Relaxed structures from a DFT study of the gas-phase silylation MoOF4 + Si2H6 → MoO(SiH3)F3 + SiH3F

They can include metastable forms and fragments. Learned potentials proposed many of the starting structures.

A free molecule (3 F, 3 H, 1 Mo, 1 O and 1 Si atoms, singlet), relaxed in ωB97X-D3(BJ):
9
pbc="F F F"
Mo 0.209 1.096 0.421
F -1.574 0.822 0.838
F -0.204 2.709 -0.396
F 1.619 0.835 -0.75
O 0.939 0.908 1.885
Si -0.18 -1.293 -0.367
H 1.114 -1.991 -0.543
H -1.067 -2 0.584
H -0.856 -1.086 -1.673
